Relaxed surfaces of Zr6AuSn2 (P-62m)

Miller indices refer to the conventional cell with roughly a = 8.0 Å, c = 3.6 Å. A slab's termination, or an adsorbate's site, needn't be the most stable one. Unless it was free, the lattice is the bulk crystal's, which may come from another functional.

A (0001) slab (3 Au, 6 Sn and 18 Zr atoms), relaxed in r2SCAN+rVV10 with the first 9 atoms held:
27
Lattice="7.9108 0 0 -3.9554 6.851 0 0 0 24.2321" pbc="T T F"
Zr 2.044 0 11.193
Zr -1.022 1.77 11.193
Sn 3.955 2.284 11.193
Sn 0 4.567 11.193
Zr 2.933 5.081 11.193
Au 0 0 13.039
Zr 4.73 0 13.039
Zr 1.59 2.755 13.039
Zr -2.365 4.096 13.039
Sn 3.955 2.284 7.434
Sn 0 4.567 7.434
Zr 2.244 0 7.658
Zr -1.122 1.943 7.658
Zr 2.834 4.908 7.658
Au 0 0 9.159
Zr 4.702 0 9.425
Zr 1.605 2.779 9.425
Zr -2.351 4.072 9.425
Zr 2.056 0 14.823
Zr -1.028 1.781 14.823
Zr 2.927 5.07 14.823
Sn 3.955 2.284 14.91
Sn 0 4.567 14.91
Zr 4.897 0 16.426
Zr 1.507 2.61 16.426
Zr -2.449 4.241 16.426
Au 0 0 16.801

A (11-21) slab (4 Au, 8 Sn and 24 Zr atoms), relaxed in r2SCAN+rVV10 with the first 18 atoms held:
36
Lattice="8.7303 0 0 -2.0221 8.4929 0 0 0 24.4475" pbc="T T F"
Au 1.562 1.978 10.199
Zr 6.563 8.309 10.245
Zr 4.565 5.78 10.728
Zr 4.195 2.455 10.851
Zr 1.417 4.65 10.851
Zr 7.41 2.773 11.285
Zr 0.981 7.851 11.285
Sn 5.927 0.135 11.549
Sn -1.241 5.797 11.549
Zr 1.417 1.794 12.944
Au 3.124 3.955 12.899
Zr 6.127 7.757 13.427
Zr 5.757 4.433 13.551
Zr 2.979 6.628 13.551
Zr 4.565 1.336 13.984
Zr 0.242 4.75 13.984
Sn 7.489 2.113 14.248
Sn 0.321 7.775 14.248
Au 0.11 0.139 7.534
Zr 5.162 6.535 7.743
Zr 2.77 0.582 8.24
Zr -0.076 2.83 8.24
Zr 3.046 3.856 8.296
Sn 5.972 3.877 8.643
Sn 2.388 6.708 8.643
Zr 5.934 0.906 8.787
Zr -0.493 5.983 8.787
Zr 2.876 3.642 15.69
Au 4.617 5.845 15.768
Zr 1.004 1.271 16.062
Zr 6.592 0.075 16.186
Zr -1.454 6.43 16.186
Zr 6.114 3.327 16.473
Zr 1.821 6.719 16.473
Sn 3.981 1.22 17.058
Sn 0.265 4.156 17.058

A (11-20) slab (3 Au, 6 Sn and 18 Zr atoms), relaxed in r2SCAN+rVV10 with the first 9 atoms held:
27
Lattice="3.6928 0 0 0 13.702 0 0 0 25.9772" pbc="T T F"
Zr 1.846 1.77 11.455
Zr 1.846 11.932 11.455
Au 0 0 12.478
Sn 1.846 4.567 12.478
Sn 1.846 9.135 12.478
Zr 0 6.851 13.252
Zr 0 2.755 14.068
Zr 0 10.947 14.068
Zr 1.846 0 14.522
Zr 1.846 4.997 7.699
Zr 1.846 8.705 7.699
Au 0 6.851 8.362
Sn 1.846 2.233 8.463
Sn 1.846 11.469 8.463
Zr 0 0 9.378
Zr 0 4.128 10.128
Zr 0 9.574 10.128
Zr 1.846 6.851 10.525
Zr 1.846 5.074 15.367
Zr 1.846 8.628 15.367
Au 0 6.851 16.398
Sn 1.846 2.275 16.517
Sn 1.846 11.427 16.517
Zr 0 0 16.954
Zr 0 4.279 17.782
Zr 0 9.423 17.782
Zr 1.846 6.851 18.475

A (20-21) slab (10 Au, 20 Sn and 60 Zr atoms), relaxed in r2SCAN+rVV10 with the first 28 atoms held:
90
Lattice="10.8226 0 0 5.0402 14.7271 0 0 0 27.5569" pbc="T T F"
Sn 9.191 3.609 11.686
Sn 6.3 10.972 11.686
Zr 7.365 1.183 11.759
Zr 4.474 8.547 11.759
Zr 12.459 6.945 12.523
Zr 9.567 14.309 12.523
Zr 9.289 6.188 13.287
Zr 6.398 13.552 13.287
Sn 6.3 6.723 13.36
Sn 14.232 14.087 13.36
Zr 7.047 3.865 13.736
Zr 4.156 11.229 13.736
Zr 2.286 1.996 13.821
Au 5.04 1.979 13.778
Zr 3.878 4.94 13.778
Au 12.972 9.343 13.778
Zr 10.217 9.359 13.821
Zr 11.809 12.303 13.778
Sn 11.712 4.598 14.197
Sn 8.82 11.962 14.197
Zr 9.885 2.173 14.27
Zr 6.994 9.536 14.27
Zr 7.047 0.571 15.034
Zr 4.156 7.934 15.034
Zr 11.809 7.178 15.798
Zr 8.918 14.541 15.798
Sn 0.889 0.349 15.871
Sn 8.82 7.713 15.871
Zr 7.552 5.025 7.773
Sn 12.073 4.8 8.177
Sn 9.123 12.143 8.198
Zr 4.293 4.336 8.503
Zr 12.112 11.672 8.519
Au 0.031 0.069 8.66
Au 7.912 7.542 8.671
Zr 2.057 2.068 8.814
Zr 5.196 7.286 8.841
Zr 9.954 9.4 8.79
Sn 6.653 2.485 8.93
Zr 9.716 2.985 8.931
Zr 6.811 10.281 8.94
Zr 13.185 14.645 8.912
Sn 3.777 9.899 8.976
Zr 4.906 0.068 9.393
Zr 12.847 7.461 9.408
Zr 9.889 5.926 9.857
Zr 7.038 13.298 9.981
Zr 6.758 5.101 10.722
Zr 14.68 12.468 10.732
Sn 3.804 5.731 10.957
Sn 11.733 13.096 10.961
Zr 10.552 0.972 11.222
Zr 4.516 2.819 11.174
Zr 12.171 3.966 11.229
Au 10.451 8.307 11.249
Zr 12.469 10.201 11.177
Zr 9.288 11.345 11.229
Au 2.487 0.95 11.259
Zr 7.718 8.375 11.306
Au 7.615 2.937 16.31
Zr 9.56 4.854 16.263
Zr 6.39 5.948 16.32
Au 4.7 10.324 16.297
Zr 6.718 12.209 16.336
Zr 14.315 13.312 16.339
Zr 4.863 2.955 16.383
Zr 12.75 10.309 16.379
Sn 3.389 5.569 16.594
Sn 11.33 12.936 16.602
Zr 1.667 3.097 16.845
Zr 9.588 10.466 16.823
Zr 6.672 8.894 17.574
Zr 9.651 1.588 17.701
Zr 6.44 0.68 18.156
Zr 3.521 8.04 18.157
Sn 3.531 1.261 18.634
Zr 8.893 6.858 18.622
Sn 11.387 8.633 18.571
Zr 9.209 13.084 18.644
Zr 5.995 14.264 18.621
Zr 12.137 5.76 18.715
Zr 7.239 4.078 18.765
Zr 4.253 11.421 18.753
Au 9.98 4.101 18.908
Au 7.121 11.339 18.883
Zr 3.988 4.23 19.046
Zr 12.015 11.614 19.044
Sn 5.919 6.629 19.362
Sn 13.865 14.002 19.372
Zr 1.145 2.508 19.798

A (20-21) slab (5 Au, 10 Sn and 30 Zr atoms), relaxed in r2SCAN+rVV10 with the first 16 atoms held:
45
Lattice="7.9108 0 0 3.9554 10.0739 0 0 0 26.7931" pbc="T T F"
Zr 6.889 5.265 11.225
Zr 6.889 0.15 11.309
Zr 4.73 2.707 11.267
Au 7.911 2.707 11.267
Sn 7.911 9.875 11.686
Zr 9.501 7.288 11.759
Zr 2.044 4.061 12.523
Zr 1.59 0.834 13.287
Sn 3.955 8.322 13.36
Zr 6.889 7.972 13.736
Zr 6.889 2.857 13.821
Zr 4.73 5.415 13.778
Au 7.911 5.415 13.778
Sn 3.955 2.508 14.197
Zr 9.501 9.995 14.27
Zr 9.955 6.768 15.034
Zr 5.961 8.852 7.781
Sn 3.901 2.928 8.209
Zr 5.444 5.594 8.505
Au 7.736 0.085 8.663
Zr 6.763 2.648 8.792
Zr 4.744 0.071 8.938
Zr 3.063 7.526 8.851
Sn 8.018 7.119 8.956
Zr 9.585 4.595 9.407
Zr 2.044 1.317 9.886
Zr 5.62 8.167 10.742
Sn 3.949 5.63 10.947
Sn 7.899 0.935 15.83
Zr 1.559 3.534 15.882
Zr 2.948 0.622 16.318
Zr 4.707 8.106 16.335
Au 7.929 8.138 16.297
Zr 6.92 5.566 16.397
Sn 3.96 5.175 16.6
Zr 5.633 2.663 16.857
Zr 9.967 9.484 17.559
Zr 9.625 6.212 18.145
Zr 0.766 0.743 18.598
Sn 7.954 3.714 18.624
Zr 2.975 3.293 18.679
Au 3.927 0.745 18.843
Zr 6.719 8.189 18.751
Zr 5.409 5.383 19.053
Sn 3.872 7.974 19.356

A (21-30) slab (4 Au, 8 Sn and 24 Zr atoms), relaxed in r2SCAN+rVV10 with the first 16 atoms held:
36
Lattice="3.6928 0 0 0 20.9301 0 0 0 24.4946" pbc="T T F"
Zr 0 16.461 10.267
Zr 1.846 1.545 10.477
Sn 1.846 4.485 10.953
Zr 1.846 18.998 11.147
Zr 1.846 13.841 11.234
Zr 0 6.874 11.282
Zr 0 11.051 11.309
Au 0 0 11.816
Sn 1.846 16.445 12.679
Zr 0 3.005 12.857
Zr 1.846 9.02 13.067
Sn 1.846 11.96 13.542
Zr 1.846 5.543 13.736
Zr 1.846 0.386 13.823
Zr 0 14.349 13.871
Zr 0 18.526 13.898
Sn 1.846 1.585 7.5
Zr 0 8.815 7.928
Zr 1.846 15.105 8.097
Sn 1.846 18.011 8.291
Zr 1.846 6.385 8.62
Zr 1.846 11.385 8.582
Zr 0 20.425 8.671
Zr 0 3.569 8.79
Au 0 13.398 9.107
Sn 1.846 8.94 10.195
Au 0 7.523 14.422
Sn 1.846 2.982 15.371
Zr 0 10.477 15.369
Zr 1.846 16.388 15.668
Zr 0 0.784 16.201
Zr 0 5.202 16.238
Sn 1.846 19.367 16.187
Zr 1.846 12.966 16.285
Zr 1.846 7.936 16.421
Au 0 14.872 17.107

A (21-31) slab (5 Au, 10 Sn and 30 Zr atoms), relaxed in r2SCAN+rVV10 with the first 17 atoms held:
45
Lattice="8.7303 0 0 -0.4601 10.8128 0 0 0 25.283" pbc="T T F"
Zr 4.565 6.402 11.339
Zr 0.981 8.547 11.361
Sn 3.905 9.366 11.423
Zr 1.417 5.339 11.74
Au 1.562 2.589 11.776
Sn 7.489 6.625 12.129
Zr 4.195 3.214 12.288
Zr 8.585 0.507 12.359
Zr 7.41 3.63 12.628
Zr 3.003 0.323 13.481
Sn 5.927 1.142 13.543
Zr 6.127 8.991 13.459
Au 3.124 5.178 13.896
Zr 2.979 7.928 13.86
Sn 0.321 9.213 14.249
Zr 5.757 5.803 14.408
Zr 1.417 3.096 14.48
Au 6.847 8.279 7.549
Zr 6.759 0.192 7.669
Sn 4.04 1.327 7.774
Zr 0.757 9.031 8.171
Zr 5.129 6.315 8.29
Zr 3.925 9.278 8.574
Sn 2.34 6.708 9.085
Zr 3.049 3.78 9.324
Zr 8.194 6.087 9.406
Au 8.648 0.095 9.57
Zr 8.585 2.794 9.721
Sn 5.947 3.999 9.866
Zr 2.578 0.575 10.171
Zr 6.57 8.729 10.216
Zr 5.791 1.037 10.519
Zr 0.212 6.236 14.841
Zr 8.209 0.739 15.485
Zr 4.536 3.006 15.542
Sn 7.459 3.641 15.692
Zr 4.571 10.542 15.97
Au 4.717 7.847 16.208
Zr 2.981 5.748 16.538
Zr 7.356 8.532 16.549
Sn 2.405 1.065 16.55
Zr 1.883 8.868 16.634
Zr 6.42 5.789 17.329
Zr 1.057 3.723 17.39
Sn 0.489 6.587 17.937

A (10-11) slab (8 Au, 16 Sn and 48 Zr atoms), relaxed in r2SCAN+rVV10 with the first 26 atoms held:
72
Lattice="8.7303 0 0 1.562 14.1046 0 0 0 28.0027" pbc="T T F"
Sn 5.927 3.012 11.834
Sn 2.343 10.065 11.834
Au 1.562 0.794 12.376
Zr 8.851 3.629 12.376
Au 6.708 7.846 12.376
Zr 5.267 10.682 12.376
Sn 2.343 5.628 12.918
Sn 7.489 12.68 12.918
Zr 3.269 2.808 13.161
Zr 8.415 9.86 13.161
Zr 5.267 5.33 13.683
Zr 1.683 12.382 13.683
Zr 8.415 6.421 14.001
Zr 4.831 13.473 14.001
Zr 6.006 1.269 14.32
Zr 2.422 8.321 14.32
Zr 0.491 1.396 14.841
Zr 5.637 8.448 14.841
Sn 7.489 3.806 15.085
Sn 3.905 10.858 15.085
Au 3.124 1.588 15.627
Zr 1.683 4.423 15.627
Au 8.27 8.64 15.627
Zr 6.829 11.476 15.627
Sn 3.905 6.422 16.168
Sn 9.051 13.474 16.168
Zr 5.409 4.887 7.906
Zr 8.068 6.833 8.192
Zr 4.356 13.832 8.202
Sn 4.35 2.178 8.367
Zr 2.572 6.923 8.528
Sn 9.579 9.338 8.455
Zr 7.707 13.934 8.452
Au 5.204 7.35 8.921
Au 1.624 14.097 8.962
Zr 7.222 2.842 9.274
Zr 3.681 9.915 9.286
Sn 0.822 4.716 9.49
Sn 5.955 11.822 9.543
Zr 1.772 1.987 9.927
Zr 6.992 9.127 9.942
Zr 3.743 4.488 10.4
Zr 8.903 11.61 10.456
Zr 6.826 5.642 10.7
Zr 3.305 12.701 10.795
Zr 4.479 0.445 10.975
Zr 0.872 7.452 11
Zr 7.656 0.582 11.461
Zr 4.086 7.639 11.51
Zr 4.838 3.581 16.507
Zr 1.26 10.645 16.541
Zr 6.86 6.073 16.994
Zr 3.266 13.131 17.034
Zr 1.206 7.199 17.209
Zr 4.839 0.197 17.299
Zr 3.942 9.087 17.521
Zr 7.574 2.007 17.611
Zr 1.993 2.135 18.081
Zr 7.099 9.149 18.054
Sn 9.115 4.545 18.502
Sn 5.506 11.545 18.469
Zr 3.26 5.265 18.73
Zr 8.394 12.315 18.717
Au 9.729 9.363 19.024
Au 4.453 2.545 19.113
Zr 6.317 4.44 19.509
Sn 5.37 7.238 19.531
Zr 2.741 11.371 19.503
Sn 0.35 0.112 19.644
Zr 8.287 7.01 19.778
Zr 4.806 13.98 19.845
Zr 6.268 0.88 20.103

A (31-40) slab (6 Au, 12 Sn and 36 Zr atoms), relaxed in r2SCAN+rVV10 with the first 21 atoms held:
54
Lattice="3.6928 0 0 0 28.5229 0 0 0 26.3811" pbc="T T F"
Sn 1.846 27.426 11.17
Zr 0 1.312 11.281
Zr 0 18.446 11.3
Sn 1.846 10.97 11.803
Zr 1.846 21.053 11.945
Au 0 23.038 12.436
Zr 1.846 15.925 12.5
Zr 0 13.153 12.828
Zr 1.846 3.612 12.863
Sn 1.846 6.582 13.07
Zr 0 8.991 13.181
Zr 0 26.125 13.2
Sn 1.846 18.65 13.703
Zr 1.846 0.21 13.845
Au 0 2.194 14.337
Zr 1.846 23.605 14.4
Zr 0 20.832 14.728
Zr 1.846 11.291 14.764
Sn 1.846 14.261 14.97
Zr 0 5.282 15.1
Zr 0 16.67 15.081
Zr 0 3.074 7.751
Sn 1.846 24.241 8.018
Zr 1.846 5.655 8.226
Au 0 7.813 8.511
Zr 1.846 0.624 8.682
Zr 0 26.341 9.092
Sn 1.846 19.826 9.19
Zr 1.846 16.923 9.253
Zr 0 22.264 9.365
Zr 0 10.568 9.518
Sn 1.846 3.286 10.004
Zr 1.846 13.286 10.035
Au 0 15.307 10.411
Zr 1.846 8.209 10.556
Zr 0 5.473 10.901
Zr 1.846 24.478 10.993
Sn 1.846 26.344 15.547
Zr 1.846 7.903 15.724
Zr 1.846 2.741 16.285
Au 0 9.93 16.255
Zr 1.846 18.91 16.681
Zr 0 28.435 16.665
Zr 0 12.946 16.926
Sn 1.846 21.951 16.939
Zr 0 24.415 16.905
Sn 1.846 5.484 17.585
Zr 1.846 15.518 17.607
Zr 1.846 10.496 18.213
Au 0 17.499 18.22
Zr 0 7.769 18.258
Zr 1.846 26.573 18.428
Zr 0 3.381 18.619
Sn 1.846 1.032 18.855

A (10-10) slab (2 Au, 4 Sn and 12 Zr atoms), relaxed in r2SCAN+rVV10 with the first 8 atoms held:
18
Lattice="3.6928 0 0 0 7.9108 0 0 0 28.1887" pbc="T T F"
Au 0 0 12.067
Zr 0 3.181 12.067
Zr 1.846 5.867 12.067
Zr 1.846 1.022 13.838
Sn 1.846 3.955 14.351
Zr 0 6.321 14.822
Zr 0 2.365 16.164
Sn 1.846 0 16.635
Sn 1.846 0.004 7.515
Zr 0 2.181 8.171
Zr 0 6.373 9.316
Sn 1.846 4.002 9.702
Zr 1.846 1.039 10.341
Zr 1.846 4.913 17.196
Zr 0 7.039 18.72
Zr 1.846 1.823 18.966
Au 0 3.872 19.109
Zr 1.846 5.39 20.451

A (21-31) slab (5 Au, 10 Sn and 30 Zr atoms), relaxed in r2SCAN+rVV10 with the first 17 atoms held:
45
Lattice="8.7303 0 0 -0.4601 10.8128 0 0 0 24.7702" pbc="T T F"
Zr 2.633 0.625 10.569
Zr 6.563 8.731 10.641
Zr 5.848 1.041 10.91
Zr 4.565 6.402 11.74
Zr 0.981 8.547 11.762
Sn 3.905 9.366 11.824
Zr 1.417 5.339 12.142
Au 1.562 2.589 12.177
Sn 7.489 6.625 12.531
Zr 4.195 3.214 12.69
Zr 8.585 0.507 12.761
Zr 7.41 3.63 13.03
Zr 3.003 0.323 13.882
Sn 5.927 1.142 13.944
Zr 6.127 8.991 13.86
Au 3.124 5.178 14.298
Zr 2.979 7.928 14.262
Sn 0.792 4.305 7.557
Zr 1.525 1.481 7.771
Zr 6.667 3.522 7.786
Zr 7.129 0.466 7.99
Au 6.757 8.426 7.955
Sn 4.427 1.489 8.087
Zr 0.727 9.012 8.535
Zr 5.178 6.286 8.631
Zr 3.904 9.394 8.951
Sn 2.349 6.72 9.497
Zr 2.999 3.715 9.607
Zr 8.116 5.937 9.701
Au 0.003 0.014 10.095
Zr 8.562 2.782 10.061
Sn 5.874 4.052 10.478
Sn 0.291 9.269 14.584
Zr 1.391 3.097 14.98
Zr 5.782 5.877 14.965
Zr 0.247 6.35 15.141
Zr 8.162 0.744 15.915
Zr 4.6 2.887 15.855
Sn 7.505 3.787 16.182
Zr 4.561 10.493 16.348
Au 4.475 7.748 16.613
Zr 7.201 8.338 16.76
Sn 2.413 1.056 16.883
Zr 2.685 5.6 16.857
Zr 1.787 8.822 16.952

A (30-31) slab (12 Au, 24 Sn and 72 Zr atoms), relaxed in r2SCAN+rVV10:
108
Lattice="7.9108 0 0 0 26.0514 0 0 0 26.6537" pbc="T T F"
Au 0.072 0.032 7.624
Zr 4.941 0 7.891
Zr 1.402 21.444 8.121
Zr 6.892 23.611 8.116
Zr 5.372 8.565 8.19
Sn 3.971 23.158 8.247
Zr 3.071 10.701 8.319
Sn 7.791 18.848 8.295
Sn 3.884 5.866 8.367
Sn 0.006 10.157 8.362
Zr 2.174 1.687 8.566
Zr 5.838 14.637 8.686
Zr 2.75 18.731 8.943
Zr 6.738 5.769 8.965
Au 7.79 3.161 9.191
Zr 1.757 7.891 9.24
Zr 5.668 20.804 9.196
Au 3.688 16.134 9.335
Zr 4.79 3.068 9.481
Zr 0.727 16.236 9.652
Zr 1.723 24.62 9.781
Zr 5.555 11.496 9.947
Zr 3.029 13.519 9.926
Zr 6.97 0.669 10.032
Sn 0.047 13.312 10.209
Zr 2.048 4.558 10.277
Zr 5.942 17.595 10.268
Sn 3.976 0.378 10.55
Sn 7.906 22.162 10.493
Sn 3.987 9.066 10.62
Zr 2.945 21.759 10.758
Zr 6.936 8.735 10.866
Zr 5.499 23.894 10.895
Zr 1.619 10.823 11.016
Au 0.102 6.231 11.319
Zr 0.718 19.314 11.267
Au 3.989 19.261 11.336
Zr 4.722 6.261 11.368
Zr 5.572 14.688 11.723
Zr 1.598 1.659 11.815
Zr 6.912 3.744 11.81
Zr 2.882 16.813 11.884
Zr 5.986 20.872 12.349
Sn 3.974 3.482 12.362
Zr 2.018 7.869 12.43
Sn 3.966 12.224 12.443
Sn 7.842 16.591 12.435
Sn 0.038 25.167 12.358
Zr 6.918 11.977 12.81
Zr 1.519 14.012 12.839
Zr 2.968 24.95 12.864
Zr 5.604 1.004 13.002
Zr 0.869 22.407 13.283
Au 3.937 22.41 13.272
Zr 4.824 9.464 13.371
Au 7.893 9.46 13.382
Zr 1.648 4.815 13.652
Zr 6.924 6.92 13.79
Zr 5.475 17.859 13.815
Zr 2.963 19.893 13.843
Sn 3.886 15.279 14.219
Sn 0.01 19.647 14.211
Zr 5.973 24.002 14.223
Sn 0.018 2.337 14.292
Sn 3.994 6.703 14.295
Zr 2.03 10.998 14.304
Zr 2.956 2.075 14.844
Zr 5.554 4.16 14.838
Zr 6.837 15.057 14.77
Zr 1.617 17.183 14.931
Au 0.034 12.61 15.318
Zr 0.767 25.61 15.286
Au 4.058 25.639 15.335
Zr 4.673 12.556 15.386
Zr 5.574 21.048 15.637
Zr 1.544 7.976 15.758
Zr 2.981 23.136 15.787
Zr 6.9 10.112 15.895
Sn 0.032 22.804 16.034
Sn 0.021 5.441 16.104
Sn 3.951 9.709 16.161
Zr 6.003 1.261 16.377
Zr 1.987 14.275 16.386
Sn 4.003 18.559 16.445
Zr 3.015 5.15 16.621
Zr 6.984 18.352 16.727
Zr 1.599 20.374 16.706
Zr 5.678 7.251 16.873
Zr 4.683 15.635 17.002
Zr 0.835 2.751 17.173
Au 7.644 15.737 17.319
Zr 5.712 23.979 17.413
Au 3.835 2.658 17.463
Zr 1.712 11.066 17.458
Zr 2.783 0.051 17.688
Zr 6.706 13.139 17.711
Zr 1.883 17.233 17.968
Zr 6.13 4.132 18.088
Zr 7.026 21.169 18.335
Sn 3.962 21.714 18.292
Sn 7.84 26.005 18.286
Sn 0.016 8.713 18.407
Sn 3.836 13.022 18.359
Zr 2.936 8.259 18.538
Zr 5.358 10.426 18.533
Zr 1.417 23.305 18.464
Zr 0.986 5.819 18.763
Au 4.027 5.787 19.029
